Relaxed surfaces of ZrNbO4 (C2/m)

Miller indices refer to the conventional cell with roughly a = 13.4 Å, b = 3.9 Å, c = 6.8 Å, beta = 109.7°. A slab's termination, or an adsorbate's site, needn't be the most stable one. Unless it was free, the lattice is the bulk crystal's, which may come from another functional.

A (001) slab (6 Nb, 24 O and 6 Zr atoms), relaxed in r2SCAN with the first 14 atoms held:
36
Lattice="3.8837 0 0 1.9419 6.7256 0 0 0 32.3812" pbc="T T F"
O 3.884 6.704 12.005
O 3.884 0.489 13.938
O 1.942 2.287 14.033
Nb 3.884 2.748 14.03
O 3.884 4.749 14.04
Zr 1.942 0.017 14.469
O 3.884 2.825 16.016
O 1.942 0.04 16.365
Zr 3.884 2.848 17.912
O 3.884 0.578 18.348
O 3.884 4.841 18.341
Nb 1.942 0.118 18.352
O 1.942 2.376 18.443
O 3.884 2.887 20.376
O 3.884 2.262 7.489
O 1.942 4.936 7.469
O 3.884 6.661 7.51
Nb 3.884 0.393 7.825
Zr 3.884 4.314 7.967
O 3.884 0.403 9.638
O 3.884 4.342 9.821
Zr 3.884 0.468 11.65
O 3.884 2.438 11.817
Nb 3.884 4.419 11.9
O 1.942 4.89 11.928
O 1.942 4.701 20.453
Nb 3.884 5.172 20.481
O 1.942 0.427 20.565
Zr 1.942 2.398 20.732
O 3.884 5.249 22.561
O 1.942 2.462 22.743
Zr 3.884 5.277 24.414
Nb 1.942 2.473 24.556
O 1.942 0.604 24.892
O 3.884 2.93 24.871
O 1.942 4.655 24.913

A (010) slab (18 Nb, 72 O and 18 Zr atoms), relaxed in r2SCAN with the first 36 atoms held:
108
Lattice="6.87 0 0 2.1754 12.6054 0 0 0 30.5349" pbc="T T F"
O 3.973 1.598 13.326
O 1.266 3.054 13.326
Zr 3.589 3.877 13.326
O 5.374 4.517 13.326
Nb 7.262 5.138 13.326
O 2.491 5.595 13.326
O 6.554 7.01 13.326
Nb 1.783 7.467 13.326
O 3.671 8.088 13.326
Zr 5.456 8.728 13.326
O 7.779 9.552 13.326
O 5.072 11.008 13.326
O 2.031 0.707 15.267
Nb 4.13 1.165 15.267
O 6.019 1.785 15.267
Zr 0.934 2.425 15.267
O 3.256 3.249 15.267
O 7.42 4.705 15.267
O 1.626 7.9 15.267
O 5.789 9.356 15.267
Zr 8.112 10.18 15.267
O 3.027 10.82 15.267
Nb 4.915 11.441 15.267
O 7.014 11.898 15.267
O 3.973 1.598 17.209
O 1.266 3.054 17.209
Zr 3.589 3.877 17.209
O 5.374 4.517 17.209
Nb 7.262 5.138 17.209
O 2.491 5.595 17.209
O 6.554 7.01 17.209
Nb 1.783 7.467 17.209
O 3.671 8.088 17.209
Zr 5.456 8.728 17.209
O 7.779 9.552 17.209
O 5.072 11.008 17.209
O 2.271 0.717 6.98
O 6.775 11.888 6.98
O 6.094 1.689 7.301
O 2.952 10.916 7.301
Zr 1.009 2.479 7.489
O 3.223 3.027 7.51
O 7.445 4.477 7.515
O 1.6 8.129 7.515
O 5.822 9.578 7.51
Zr 8.037 10.127 7.489
Nb 4.156 1.194 7.648
Nb 4.89 11.411 7.648
Nb 7.25 5.107 9.285
Nb 1.796 7.498 9.285
O 1.24 2.9 9.409
Zr 3.561 3.881 9.38
O 5.343 4.499 9.379
O 3.703 8.107 9.379
Zr 5.485 8.724 9.38
O 7.806 9.706 9.409
O 4.156 1.601 9.476
O 2.464 5.604 9.46
O 6.581 7.001 9.46
O 4.889 11.004 9.476
O 2.095 0.74 11.197
O 6.95 11.866 11.197
Zr 0.926 2.452 11.397
O 3.278 3.229 11.364
O 7.411 4.646 11.369
O 1.635 7.96 11.369
O 5.767 9.376 11.364
Zr 8.12 10.153 11.397
Nb 4.162 1.138 11.454
O 6.062 1.695 11.512
O 2.984 10.911 11.512
Nb 4.883 11.467 11.454
O 6.062 1.695 19.023
O 2.984 10.911 19.023
Nb 4.162 1.138 19.081
Zr 0.926 2.452 19.138
Zr 8.12 10.153 19.138
Nb 4.883 11.467 19.081
O 3.278 3.229 19.171
O 7.411 4.646 19.166
O 1.635 7.96 19.166
O 5.767 9.376 19.171
O 2.095 0.74 19.338
O 6.95 11.866 19.338
O 4.156 1.601 21.059
O 1.24 2.9 21.125
O 2.464 5.604 21.075
O 6.581 7.001 21.075
O 7.806 9.706 21.125
O 4.889 11.004 21.059
Zr 3.561 3.881 21.155
O 5.343 4.499 21.156
Nb 7.25 5.107 21.25
Nb 1.796 7.498 21.25
O 3.703 8.107 21.156
Zr 5.485 8.724 21.155
Nb 4.156 1.194 22.886
Nb 4.89 11.411 22.886
Zr 1.009 2.479 23.046
O 3.223 3.027 23.025
O 7.445 4.477 23.02
O 1.6 8.129 23.02
O 5.822 9.578 23.025
Zr 8.037 10.127 23.046
O 6.094 1.689 23.234
O 2.952 10.916 23.234
O 2.271 0.717 23.555
O 6.775 11.888 23.555
